Relaxed structures: amorphous La57Mg43 oxide

A learned potential made each cell by melting and quenching, and DFT then relaxed it at 0 K.

A cell of the glass, with its volume free (La24Mg18O54), relaxed in r2SCAN+rVV10:
96
Lattice="11.2614 0 0 0 11.2614 0 0 0 11.2614" pbc="T T T"
O 5.973 0.279 0.073
O 8.894 1.365 0.107
O 7.875 9.559 0.103
O 11.046 10.614 0.375
O 2.853 10.149 0.549
O 2.36 7.134 0.75
Mg 9.182 10.828 0.819
La 10.114 3.749 0.869
Mg 7.071 1.79 0.987
O 8.515 5.713 1.02
Mg 2.447 3.302 1.125
O 5.036 8.3 1.061
La 4.578 5.886 1.552
O 2.993 1.571 1.765
Mg 3.305 8.758 1.974
La 6.271 9.971 1.959
La 1.273 11.232 2.083
O 11.112 1.906 2.231
O 8.252 3.017 2.41
O 2.623 4.478 2.728
O 6.174 1.16 2.809
O 10.882 4.736 2.793
O 8.601 10.905 2.751
Mg 9.382 1.493 2.947
La 1.231 6.627 2.959
O 1.416 9.016 2.952
O 4.185 10.171 3.192
La 8.483 5.576 3.273
Mg 6.581 3.008 3.371
O 5.953 4.844 3.355
O 3.857 7.25 3.546
O 7.244 7.598 3.584
La 0.907 3.148 3.931
La 4.049 1.066 4.039
O 10.333 7.138 3.984
Mg 5.613 6.762 4.411
La 8.972 8.973 4.393
O 1.414 0.457 4.549
Mg 3.513 4.751 4.536
Mg 7.5 0.635 4.567
Mg 4.095 9.055 4.774
Mg 1.162 9.648 4.78
O 9.367 1.396 4.896
O 6.457 2.263 5.228
O 1.758 5.676 5.226
O 3.004 2.951 5.307
Mg 11.01 0.582 5.645
O 10.741 9.935 5.687
O 8.287 4.894 5.796
O 4.953 5.386 5.776
Mg 6.38 4.1 5.919
O 2.491 8.907 5.926
O 7.532 10.443 5.873
O 11.129 3.518 5.955
O 5.387 8.106 5.952
O 4.578 10.979 5.981
La 10.764 6.019 6.093
O 9.104 7.789 6.555
La 9.104 2.744 6.827
La 3.349 6.824 6.896
Mg 6.049 9.647 6.919
La 1.856 3.231 7.344
La 7.21 6.697 7.335
La 5.745 1.31 7.425
O 10.887 1.022 7.567
La 2.853 10.463 7.616
La 9.327 9.913 7.666
O 6.694 3.441 7.79
O 0.307 5.301 8.117
O 2.956 4.887 8.302
O 5.146 6.562 8.402
O 3.844 2.035 8.541
O 7.784 0.655 8.606
O 7.193 8.852 8.593
O 5.031 10.48 8.741
O 2.822 8.356 8.867
O 9.628 3.149 9.248
Mg 10.037 5.03 9.226
La 4.994 4.32 9.321
O 8.283 5.876 9.3
O 10.428 8.833 9.384
O 1.772 11.231 9.525
Mg 7.991 2.228 9.769
Mg 6.931 10.58 9.835
La 11.081 1.235 9.931
La 4.996 8.178 9.991
La 1.711 5.512 10.245
La 1.238 9.028 10.544
La 8.984 7.606 10.718
La 3.79 0.762 10.787
O 10.813 5.859 10.849
O 6.738 3.212 10.875
Mg 7.365 5.042 10.925
O 5.782 6.071 10.892
O 0.983 3.149 10.964
O 3.576 4.316 11.218

A cell of the glass, with its volume free (La24Mg18O54), relaxed in r2SCAN+rVV10:
96
Lattice="11.364 0 0 0 11.364 0 0 0 11.364" pbc="T T T"
La 6.45 5.087 0.066
O 8.116 6.675 0.302
O 2.758 9.582 0.345
O 1.114 3.275 0.406
O 8.611 3.71 0.419
O 9.757 9.267 0.619
Mg 3.474 2.585 0.699
La 2.168 5.534 0.69
La 4.821 11.054 0.771
Mg 1.722 11.238 0.753
O 5.5 2.431 1.122
Mg 11.289 8.023 1.176
O 11.157 5.972 1.271
O 11.352 0.49 1.522
La 7.542 8.689 1.503
La 7.739 1.763 1.619
O 2.92 1.017 1.792
O 6.772 10.92 2.001
O 3.195 3.943 2.129
Mg 2.682 8.734 2.107
La 9.174 5.236 2.202
O 6.743 4.669 2.466
O 2.93 6.866 2.469
La 0.905 2.539 2.652
Mg 5.044 3.67 2.718
O 0.837 8.883 2.74
O 3.957 9.895 3.033
O 10.165 3.432 3.382
O 6.29 7.935 3.531
O 9.01 8.949 3.49
La 10.702 10.641 3.486
O 8.694 0.762 3.688
La 3.41 0.388 4.141
Mg 4.587 8.554 4.288
La 7.024 10.447 4.311
O 1.212 0.631 4.459
La 2.816 5.525 4.486
O 9.061 5.722 4.468
O 1.301 3.834 4.577
O 4.754 4.2 4.605
La 6.627 5.809 4.607
Mg 1.234 8.206 4.631
Mg 10.908 4.841 4.873
O 5.567 1.091 4.969
La 9.016 2.419 5.259
O 0.396 6.564 5.338
La 9.515 7.818 5.429
O 3.063 7.929 5.358
O 11.362 9.429 5.532
Mg 5.494 2.86 5.85
O 7.209 3.807 5.847
O 5.322 9.622 5.808
O 8.184 9.58 6.134
O 10.347 0.899 6.519
Mg 1.319 3.414 6.502
O 10.66 3.849 6.587
O 7.416 6.783 6.621
Mg 5.196 0.145 6.719
O 2.511 4.983 6.931
La 0.943 11.077 6.929
Mg 3.686 9.047 7.001
O 3.278 11.108 6.963
Mg 6.708 8.559 7.173
O 4.76 2.215 7.582
La 8.178 4.814 7.731
La 8.837 10.936 7.788
O 1.444 2.022 7.877
Mg 10.542 2.35 7.885
La 0.983 6.534 7.913
O 8.487 2.371 7.967
O 6.639 11.322 7.952
O 2.198 8.621 8.355
O 5.092 8.582 8.362
Mg 3.452 0.998 8.69
La 3.78 4.269 8.766
O 10.077 5.96 8.771
O 7.852 9.024 8.901
O 10.709 9.983 8.983
O 6.398 4.321 9.234
La 6.566 1.88 9.318
Mg 6.159 9.963 9.423
O 1.553 5.076 9.591
O 10.731 2.274 9.799
Mg 1.166 9.503 9.823
O 4.827 0.07 9.877
Mg 1.342 2.151 9.964
La 9.52 7.952 9.982
O 3.324 2.49 10.117
O 1.35 0.135 10.215
La 3.899 8.069 10.187
La 10.662 4.402 10.599
O 4.242 5.775 10.738
O 0.603 7.826 10.67
La 10.231 0.153 10.883
O 7.959 0.716 10.907
O 5.761 9.042 11.24

A cell of the glass, with its volume free (La24Mg19O55), relaxed in r2SCAN+rVV10:
98
Lattice="11.284 0 0 0 11.284 0 0 0 11.284" pbc="T T T"
O 8.319 5.505 0.146
O 3.075 2.942 0.159
La 3.94 0.531 0.287
Mg 7.016 9.516 0.298
O 5.923 1.634 0.446
O 8.327 10.994 0.379
La 10.9 1.818 0.746
O 8.804 2.675 0.812
O 11.051 7.408 1.048
O 1.118 11 1.11
O 3.002 6.507 1.217
La 10.132 9.663 1.196
Mg 9.252 6.658 1.4
O 8.16 8.266 1.371
Mg 8.081 4.281 1.624
La 1.926 4.427 1.623
O 5.879 9.938 1.934
O 6.155 4.096 1.998
La 7.583 0.951 2.149
La 1.81 8.242 2.324
La 5.157 6.297 2.367
O 3.692 0.925 2.611
O 0.903 2.537 2.602
O 9.851 0.811 2.744
Mg 1.687 0.508 2.856
O 9.106 5.392 2.929
Mg 7.27 8.882 2.94
O 11.063 9.205 3.34
O 3.464 4.609 3.521
La 5.161 2.977 3.758
O 1.127 6.549 3.941
O 4.095 7.528 3.938
O 2.449 10.033 3.897
O 8.241 10.104 4.04
La 4.676 10.606 3.958
Mg 10.608 2.128 4.092
Mg 10.674 5.632 4.148
O 6.364 1.059 4.227
Mg 10.225 10.75 4.229
O 6.998 7.487 4.264
Mg 7.972 5.789 4.498
O 0.627 0.73 4.609
Mg 2.886 6.152 4.79
O 11.071 3.893 4.916
O 6.541 4.508 4.891
La 1.987 3.063 5.153
Mg 8.528 8.491 5.338
Mg 2.122 11.201 5.447
O 3.551 1.259 5.512
O 9.593 6.741 5.498
La 0.577 8.457 5.541
O 9.595 1.649 5.921
La 7.781 0.161 6.093
La 5.362 7.616 6.141
O 9.968 9.801 6.099
O 2.841 4.824 6.376
O 2.778 7.44 6.44
Mg 10.52 3.387 6.726
O 7.305 8.841 6.931
O 4.692 9.937 6.857
O 1.477 10.273 6.948
La 6.831 3.711 7.114
O 1.054 2.327 7.169
O 8.947 4.363 7.38
Mg 1.621 6.021 7.429
Mg 10.026 6.058 7.36
O 6.404 1.425 7.489
O 5.778 5.759 7.64
La 11.058 0.498 7.661
O 0.291 7.523 7.73
La 4.156 0.948 7.834
Mg 3.995 5.063 7.971
O 0.168 4.802 8.084
La 2.848 8.923 8.256
O 8.798 11.275 8.277
La 9.357 8.993 8.474
Mg 5.981 9.527 8.521
O 4.155 3.236 8.678
O 4.821 7.988 9.031
O 9.344 6.664 9.122
O 2.627 5.909 9.207
La 1.661 3.284 9.31
O 7.179 3.473 9.519
O 2.44 0.276 9.57
O 10.766 2.038 9.633
La 6.939 6.663 9.662
O 5.416 11.079 9.664
La 7.442 1.048 9.801
La 9.443 4.173 9.847
O 7.386 8.913 9.797
O 10.908 9.54 10.139
La 0.444 6.885 10.188
Mg 3.688 7.046 10.588
O 2.282 8.54 10.649
Mg 1.347 10.284 10.599
La 5.293 3.743 10.923
O 0.358 4.399 11.118
O 5.325 6.123 11.239

A cell of the glass, with its volume free (La26Mg19O58), relaxed in r2SCAN+rVV10:
103
Lattice="11.5429 0 0 0 11.5429 0 0 0 11.5429" pbc="T T T"
La 5.763 9.958 0.037
La 9.139 0.668 0.282
O 0.386 4.906 0.361
O 4.116 6.184 0.502
Mg 10.992 9.563 0.536
La 8.327 7.731 0.605
O 1.242 10.63 0.761
O 1.793 2.25 1.043
O 6.895 0.565 1.06
O 8.093 5.293 1.053
O 4.673 3.293 1.236
O 3.875 9.36 1.331
Mg 3.094 11.107 1.401
O 10.337 2.343 1.464
O 10.472 7.882 1.544
Mg 0.151 6.369 1.63
Mg 0.428 3.546 1.941
O 6.909 9.293 1.936
O 10.098 10.763 2.022
La 5.938 5.07 2.076
O 1.683 7.486 2.105
Mg 3.232 6.347 2.245
La 0.392 0.458 2.692
O 2.24 4.734 2.65
Mg 8.959 5.58 2.79
O 10.813 5.064 2.882
La 3.362 2.605 3.131
O 2.731 0.066 3.184
O 7.945 7.17 3.283
La 6.843 11.292 3.319
O 4.732 6.861 3.352
Mg 6.174 8.225 3.523
La 9.981 8.897 3.638
La 2.623 8.995 3.691
O 0.721 2.669 3.767
O 5.037 4.072 3.952
O 8.026 4.383 4.002
O 5.041 9.889 4.136
O 0.489 10.077 4.202
O 5.158 1.223 4.342
La 9.891 2.984 4.439
O 8.343 1.289 4.454
La 0.775 5.51 4.647
Mg 3.783 11.481 4.847
O 8.421 10.038 4.965
O 10.297 6.94 5.181
La 6.585 2.808 5.252
O 2.211 7.178 5.275
La 4.267 5.74 5.52
La 7.889 6.247 5.647
Mg 9.279 0.091 5.726
Mg 1.121 2.427 5.656
O 6.292 7.894 5.733
O 2.399 0.979 5.88
O 11.065 1.008 5.938
Mg 4.976 9.298 5.971
O 3.074 9.818 6.048
Mg 0.999 10.984 5.967
O 2.662 3.863 6.125
O 11.468 3.983 6.278
O 6.139 4.818 6.523
Mg 7.552 9.382 6.618
O 8.829 3.295 6.712
Mg 10.631 7.929 6.804
O 0.192 9.549 7.142
O 5.917 10.346 7.261
O 6.063 1.975 7.537
Mg 10.204 4.987 7.51
O 8.771 0.019 7.627
La 3.695 1.976 7.558
La 2.167 8.317 7.643
O 3.57 6.42 7.697
O 8.925 8.472 7.665
O 8.442 5.727 7.904
O 0.056 6.602 7.861
Mg 6.911 0.298 8.095
La 10.197 1.992 8.131
La 1.64 4.788 8.134
La 7.102 3.903 8.491
O 3.039 0.162 8.698
Mg 4.585 10.522 8.778
La 10.224 10.046 9.007
O 10.898 4.028 9.08
Mg 8.367 7.225 9.08
O 2.377 2.918 9.399
O 3.89 8.868 9.614
La 4.801 6.529 9.727
O 6.071 11.44 9.793
O 10.929 0.589 9.924
O 5.202 4.169 9.87
Mg 11.526 6.788 9.899
O 2.012 6.301 10.014
O 8.348 2.492 10.138
O 6.809 7.67 10.25
O 0.307 8.724 10.319
O 9.654 6.587 10.432
La 1.734 0.847 10.529
La 5.656 1.915 11.108
O 9.205 9.857 11.076
La 9.777 4.245 11.202
La 2.359 8.368 11.436
O 3.989 0.408 11.52
La 2.71 4.256 11.494

A cell of the glass, with its volume free (La26Mg19O58), relaxed in r2SCAN+rVV10:
103
Lattice="11.5659 0 0 0 11.5659 0 0 0 11.5659" pbc="T T T"
Mg 7.771 3.647 0.191
O 8.167 10.93 0.221
O 5.36 11.204 0.192
O 5.874 5.221 0.68
O 11.295 7.256 0.784
La 9.161 8.179 0.791
La 9.789 1.043 1.005
O 2.596 8.653 1.049
Mg 5.114 3.493 1.161
Mg 3.675 10.425 1.158
O 6.892 7.773 1.258
O 3.247 3.123 1.377
La 10.515 4.847 1.368
La 4.394 7.267 1.456
O 0.304 0.197 1.633
Mg 1.761 1.649 1.586
O 8.74 3.291 1.905
Mg 1.237 7.653 2.043
O 0.524 3.173 2.288
La 6.923 10.174 2.417
O 2.995 0.24 2.495
O 2.352 6.026 2.471
O 4.752 9.39 2.529
O 9.421 9.305 2.639
Mg 2.219 4.126 2.67
La 6.972 5.611 2.829
O 5.905 3.224 2.888
O 9.286 6.339 3.001
O 9.151 0.454 3.205
La 11.263 10.712 3.64
O 1.2 8.556 3.81
La 4.375 1.702 3.875
La 7.813 2.301 3.934
O 5.127 6.586 3.887
O 6.389 0.28 4.028
Mg 0.369 2.801 4.239
Mg 9.228 8.047 4.201
La 3.154 9.936 4.252
O 2.291 3.475 4.563
O 7.333 8.736 4.599
Mg 9.491 5.312 4.686
O 7.702 4.629 4.834
La 2.991 6.211 4.889
O 11.375 1.182 5.124
O 10.544 3.782 5.195
O 10.07 9.548 5.324
Mg 5.76 7.825 5.412
La 8.222 10.737 5.569
O 3.905 0.114 5.806
O 5.281 2.613 5.817
O 9.929 6.805 5.831
O 3.872 8.388 5.909
O 1.29 10.345 5.897
O 8.077 1.634 6.316
Mg 9.979 2.095 6.391
La 0.22 8.381 6.464
O 4.015 5.044 6.638
Mg 0.462 0.302 6.683
La 6.343 4.526 6.69
O 1.52 6.43 6.714
La 3.055 2.875 6.99
La 11.366 4.91 7.138
O 6.261 6.851 7.092
La 5.925 0.745 7.186
O 7.595 9.86 7.621
O 10.4 0.548 7.721
La 2.916 10.335 7.683
La 8.433 7.53 7.754
O 1.798 0.897 8.021
O 10.018 3.225 8.089
La 3.668 6.62 8.388
O 1.474 3.773 8.479
O 10.485 8.782 8.478
O 4.736 2.229 8.558
O 10.069 6.033 8.673
Mg 8.357 2.352 8.803
O 1.952 8.515 8.751
O 4.791 10.942 8.792
O 7.359 4.087 8.907
O 7.378 0.704 9.222
La 9.333 10.695 9.19
La 0.043 1.985 9.395
O 4.161 4.764 9.649
Mg 5.654 3.578 9.689
Mg 9.472 4.545 9.806
La 0.065 7.173 9.977
O 7.9 7.973 10.092
La 6.195 9.599 10.057
La 3.863 0.967 10.382
O 2.202 6.566 10.493
O 4.711 7.96 10.48
Mg 2.779 8.589 10.631
O 10.903 11.555 10.598
O 9.147 2.597 10.693
La 2.225 4.33 10.821
O 11.413 4.624 10.771
O 2.698 10.582 10.838
Mg 6.917 0.784 11.118
O 1.699 1.662 11.132
Mg 6.944 6.509 11.146
O 6.091 2.541 11.327
Mg 1.015 11.284 11.432
O 8.633 5.457 11.488

A cell of the glass, with its volume free (La24Mg19O55), relaxed in r2SCAN+rVV10:
98
Lattice="11.2134 0 0 0 11.2134 0 0 0 11.2134" pbc="T T T"
O 9.03 0.767 0.042
O 5.804 2.416 0.084
La 1.561 9.604 0.124
La 8.325 9.648 0.109
O 3.522 11.049 0.096
La 9.972 2.98 0.15
O 2.519 2.508 0.632
O 8.344 4.765 0.636
La 10.495 7.095 0.84
Mg 4.2 1.508 0.859
O 2.683 5.222 0.86
O 0.013 4.87 1.123
Mg 6.938 3.473 1.416
Mg 7.158 6.291 1.436
Mg 1.304 1.121 1.466
La 5.074 9.78 1.45
O 1.212 7.866 1.739
O 5.638 4.937 1.771
Mg 1.582 3.856 1.862
O 7.119 10.682 2.097
O 11.18 2.308 2.228
La 3.458 6.815 2.214
O 9.573 9.138 2.189
O 5.867 7.651 2.363
O 1.414 10.698 2.497
La 9.319 0.661 2.606
O 4.446 1.203 2.736
O 8.164 2.676 2.696
La 9.912 4.596 3.156
O 8.188 6.229 3.181
Mg 6.099 0.475 3.646
O 1.873 4.11 3.756
Mg 6.138 5.991 3.79
La 0.236 8.845 3.813
La 7.582 8.843 3.837
O 5.143 9.945 3.997
La 4.169 3.342 4.192
O 4.088 5.906 4.226
O 11.006 6.396 4.256
La 2.94 11.004 4.3
O 8.074 0.377 4.531
O 6.196 4.301 4.788
O 2.41 8.454 4.811
Mg 0.926 2.962 5.017
O 10.157 3.059 5.042
La 7.801 2.808 5.21
O 9.489 8.816 5.15
O 5.508 1.489 5.293
O 2.376 1.708 5.492
La 1.888 6.025 5.464
O 6.621 7.082 5.455
O 0.61 10.522 5.757
La 4.833 8.587 5.955
La 9.358 6.708 6.083
O 7.067 9.75 6.379
Mg 6.578 0.379 6.485
La 9.504 10.777 6.532
O 4.075 3.675 6.643
O 0.968 4.108 6.683
Mg 1.671 9.093 6.728
O 3.308 10.497 6.711
Mg 4.121 1.656 6.855
La 5.604 5.373 6.864
O 3.594 6.762 6.992
O 0.454 7.516 7.04
Mg 1.538 0.608 7.064
O 8.148 1.518 7.14
O 8.246 4.8 7.088
La 10.218 3.11 7.683
Mg 2.474 3.61 7.802
O 10.98 0.869 8.026
O 5.504 0.848 8.072
Mg 7.419 8.974 8.123
O 8.896 7.544 8.267
O 2.684 1.675 8.364
O 5.448 8.472 8.372
Mg 10.856 7.957 8.825
O 1.946 9.241 8.847
O 8.595 10.458 8.876
La 2.843 7.068 9.098
La 4.161 10.481 9.061
O 2.778 4.743 9.335
O 5.769 5.76 9.443
La 7.297 1.297 9.486
O 8.63 3.215 9.475
La 8.077 5.565 9.497
O 0.343 3.362 9.735
Mg 10.397 11.146 9.737
Mg 1.683 1.904 10.019
O 0.474 6.656 10.064
Mg 5.758 7.788 10.206
O 10.577 9.167 10.449
Mg 1.223 4.924 10.588
O 6.127 9.934 10.575
O 0.635 0.544 10.931
La 4.478 4.351 10.893
O 7.578 7.392 11.056
O 3.958 7.984 11.126
